Relaxed structures: F-43m AlP(110) on F-43m GaAs(110)

1 cell of AlP(110) on 1 of GaAs(110), with [1-10] along [1-10]; the film is strained by +3.4% and +3.4% in the plane and −1.6% along its normal. The learned potential PET-MAD placed the film on the substrate, for up to three pairs of terminations. DFT then relaxed up to 6 Å on each side of the interface, with the rest of the substrate held and the rest of the film rigid, and the same atoms of each slab alone.

The strained slab of F-43m AlP(110) alone (10 Al and 10 P atoms), relaxed in r2SCAN+rVV10:
20
Lattice="3.9949 0 0 0 5.6497 0 0 0 30.72" pbc="T T F"
P 3.988 1.265 6.696
Al 1.991 2.348 7.269
Al 3.993 5.571 8.644
P 1.994 4.201 8.709
P 3.994 1.347 10.6
Al 1.998 2.739 10.63
P 1.995 4.194 12.511
Al 3.992 5.574 12.51
P 3.993 1.37 14.412
Al 1.994 2.749 14.41
P 1.995 4.194 16.312
Al 3.992 5.574 16.311
P 3.993 1.37 18.212
Al 1.994 2.749 18.211
P 1.998 4.173 20.121
Al 0 5.563 20.092
P 0.005 1.378 22.01
Al 2.003 2.745 22.077
Al 0.002 5.173 23.449
P 2.002 4.094 24.024
